Relaxed structures: P-3m1 Sc2C(01-11) on P4/nmm ZrSiS(001)

5 cells of Sc2C(01-11) on 8 of ZrSiS(001), with [10-1-1] along [120]; the film is strained by +0.1% and −4.6% in the plane and +1.1% along its normal. The learned potential PET-MAD placed the film on the substrate, for up to three pairs of terminations. DFT then relaxed up to 6 Å on each side of the interface, with the rest of the substrate held and the rest of the film rigid, and the same atoms of each slab alone.

The interface (25 C, 32 S, 50 Sc, 32 Si and 32 Zr atoms), relaxed in r2SCAN+rVV10:
171
Lattice="3.5438 7.0876 0 -10.6314 7.0876 0 0 0 40.32" pbc="T T F"
S -5.315 3.546 6.6
S -1.771 3.546 6.6
S 1.773 3.546 6.6
S -8.859 7.09 6.6
S -5.315 7.09 6.6
S -1.771 7.09 6.6
S 1.773 7.09 6.6
S -5.315 10.634 6.6
Zr 0.002 1.774 7.555
Zr -7.086 5.317 7.555
Zr -3.542 5.317 7.555
Zr 0.002 5.317 7.555
Zr -7.086 8.861 7.555
Zr -3.542 8.861 7.555
Zr 0.002 8.861 7.555
Zr -7.086 12.405 7.555
Si -0.002 0.001 9.716
Si -1.772 1.772 9.717
Si -3.546 3.545 9.716
Si -0.002 3.545 9.716
Si -5.316 5.316 9.717
Si -1.772 5.316 9.717
Si 1.772 5.316 9.717
Si -7.089 7.088 9.716
Si -3.546 7.088 9.716
Si -0.002 7.088 9.716
Si -8.86 8.859 9.717
Si -5.316 8.859 9.717
Si -1.772 8.859 9.717
Si -7.09 10.632 9.716
Si -3.546 10.632 9.716
Si -5.316 12.403 9.717
Zr -5.316 3.544 11.878
Zr -1.772 3.544 11.878
Zr 1.772 3.544 11.878
Zr -8.86 7.088 11.878
Zr -5.316 7.088 11.878
Zr -1.772 7.088 11.878
Zr 1.772 7.088 11.878
Zr -5.316 10.631 11.878
S 0 1.772 12.762
S -7.088 5.316 12.762
S -3.544 5.316 12.762
S 0 5.316 12.762
S -7.088 8.86 12.762
S -3.544 8.86 12.762
S 0 8.86 12.762
S -7.088 12.403 12.762
S -5.316 3.544 14.744
S -1.772 3.544 14.744
S 1.772 3.544 14.744
S -8.86 7.088 14.744
S -5.316 7.088 14.744
S -1.772 7.088 14.744
S 1.772 7.088 14.744
S -5.316 10.631 14.744
Zr 0 1.772 15.628
Zr -7.088 5.316 15.628
Zr -3.544 5.316 15.628
Zr 0 5.316 15.628
Zr -7.088 8.86 15.628
Zr -3.544 8.86 15.628
Zr 0 8.86 15.628
Zr -7.088 12.403 15.628
Si -1.767 1.779 17.82
Si -3.539 3.543 17.802
Si -0.009 3.548 17.821
Si -5.327 5.31 17.812
Si -1.766 5.315 17.822
Si 1.759 5.318 17.819
Si -10.629 7.085 17.822
Si -7.094 7.079 17.824
Si -3.547 7.091 17.79
Si -0.002 7.083 17.804
Si -8.861 8.851 17.833
Si -5.324 8.864 17.821
Si -1.774 8.86 17.8
Si -7.091 10.628 17.824
Si -3.56 10.64 17.826
Si -5.317 12.399 17.85
Zr -5.304 7.084 19.922
Zr -1.778 7.111 19.94
Zr 1.767 7.107 19.929
Zr -1.785 10.618 19.926
Zr -1.768 3.545 19.976
Zr 1.735 3.542 19.951
Zr -8.876 7.083 19.985
Zr -5.307 10.602 19.98
S -3.538 5.33 20.845
S -0.023 8.863 20.832
S -7.224 12.358 20.929
S -7.112 8.808 20.986
S -3.503 8.837 20.951
S 0.081 1.826 21.094
S -0.039 5.368 21.198
S -7.002 5.34 21.254
Sc -4.65 4.781 23.068
Sc -6.107 7.616 23.145
Sc -7.329 10.459 23.077
Sc 1.786 5.984 23.165
Sc 0.24 8.902 23.291
Sc -0.584 3.13 23.585
C -2.626 3.886 23.567
Sc -2.008 5.998 23.586
C -4.142 6.775 23.639
Sc -3.373 8.863 23.595
C -5.409 9.695 23.568
C -1.352 0.965 23.67
Sc -9.828 7.494 23.715
Sc -4.722 11.814 23.734
C -6.818 12.468 23.761
Sc -1.339 1.046 25.843
Sc -2.742 3.885 25.766
Sc -4.174 6.724 25.798
Sc -5.544 9.588 25.759
Sc -6.974 12.408 25.878
C -0.651 3.157 26.018
C -2.079 5.982 26.023
C -9.856 7.449 26.067
C -3.48 8.833 26.051
C -4.86 11.687 26.076
Sc 0.003 5.258 26.267
Sc -7.761 6.716 26.302
Sc -1.417 8.087 26.268
Sc -9.199 9.546 26.273
Sc -2.796 10.937 26.292
Sc -0.816 3.082 28.304
Sc -2.233 5.917 28.304
Sc -10.03 7.334 28.304
Sc -3.651 8.752 28.304
Sc -5.069 11.587 28.304
C -0.138 5.198 28.605
C -7.934 6.615 28.605
C -1.556 8.033 28.605
C -9.352 9.45 28.605
C -2.973 10.868 28.605
Sc -4.426 3.059 28.91
Sc 1.953 4.477 28.91
Sc -5.843 5.894 28.91
Sc 0.536 7.312 28.91
Sc -7.261 8.729 28.91
Sc 1.107 2.277 30.909
Sc -0.31 5.112 30.909
Sc -8.107 6.53 30.909
Sc -1.728 7.947 30.909
Sc -3.145 10.782 30.909
C 1.788 4.391 31.171
C -6.008 5.808 31.171
C 0.371 7.226 31.171
C -7.426 8.643 31.171
C -1.047 10.061 31.171
Sc -2.476 2.261 31.369
Sc -3.893 5.096 31.369
Sc 2.486 6.513 31.369
Sc -5.311 7.931 31.369
Sc -6.728 10.766 31.369
Sc 1.731 4.357 33.441
Sc -6.066 5.774 33.441
Sc 0.313 7.192 33.441
Sc -7.483 8.61 33.441
Sc -1.105 10.027 33.441
C -2.541 2.221 33.606
C -3.958 5.056 33.606
C 2.421 6.473 33.606
C -5.376 7.891 33.606
C -6.793 10.726 33.606
Sc -0.565 1.437 33.924
Sc -1.982 4.272 33.924
Sc -3.4 7.107 33.924
Sc -4.817 9.942 33.924
Sc -6.235 12.777 33.924

The strained slab of P-3m1 Sc2C(01-11) alone (25 C and 50 Sc atoms), relaxed in r2SCAN+rVV10:
75
Lattice="3.5438 7.0876 0 -10.6314 7.0876 0 0 0 24" pbc="T T F"
Sc -4.689 4.726 6.689
Sc 1.691 6.144 6.687
Sc -6.105 7.562 6.683
Sc 0.274 8.979 6.683
Sc -7.523 10.396 6.687
C -1.277 1.117 6.982
C -2.695 3.952 6.982
C -4.112 6.788 6.982
C -5.53 9.622 6.982
C -6.947 12.457 6.983
Sc -0.579 3.24 7.14
Sc -1.998 6.075 7.139
Sc -9.794 7.493 7.139
Sc -3.414 8.911 7.139
Sc -4.832 11.745 7.139
Sc -1.349 1.082 9.219
Sc -2.767 3.917 9.219
Sc -4.184 6.752 9.219
Sc -5.602 9.587 9.218
Sc -7.019 12.422 9.219
C -0.664 3.197 9.42
C -2.082 6.032 9.42
C -9.878 7.449 9.42
C -3.499 8.867 9.42
C -4.917 11.702 9.42
Sc 0.015 5.311 9.694
Sc -7.781 6.729 9.694
Sc -1.402 8.146 9.694
Sc -9.199 9.564 9.694
Sc -2.82 10.981 9.694
Sc -0.824 3.117 11.703
Sc -2.241 5.952 11.703
Sc -10.037 7.369 11.703
Sc -3.659 8.787 11.703
Sc -5.076 11.622 11.703
C -0.146 5.233 12.004
C -7.942 6.651 12.004
C -1.563 8.068 12.004
C -9.36 9.486 12.004
C -2.981 10.903 12.004
Sc -4.433 3.094 12.31
Sc 1.946 4.512 12.31
Sc -5.851 5.929 12.31
Sc 0.528 7.347 12.31
Sc -7.268 8.764 12.31
Sc 1.1 2.312 14.309
Sc -0.318 5.147 14.309
Sc -8.114 6.565 14.309
Sc -1.735 7.982 14.309
Sc -3.153 10.817 14.309
C 1.781 4.426 14.57
C -6.016 5.843 14.57
C 0.363 7.261 14.57
C -7.433 8.678 14.57
C -1.054 10.096 14.57
Sc -2.483 2.296 14.768
Sc -3.901 5.131 14.768
Sc 2.478 6.548 14.768
Sc -5.318 7.966 14.768
Sc -6.736 10.801 14.768
Sc 1.723 4.392 16.84
Sc -6.073 5.81 16.84
Sc 0.305 7.227 16.84
Sc -7.491 8.645 16.84
Sc -1.112 10.062 16.84
C -2.548 2.256 17.006
C -3.966 5.091 17.006
C 2.413 6.508 17.006
C -5.383 7.926 17.006
C -6.801 10.761 17.006
Sc -0.572 1.472 17.323
Sc -1.99 4.307 17.323
Sc -3.408 7.142 17.323
Sc -4.825 9.977 17.323
Sc -6.242 12.812 17.323
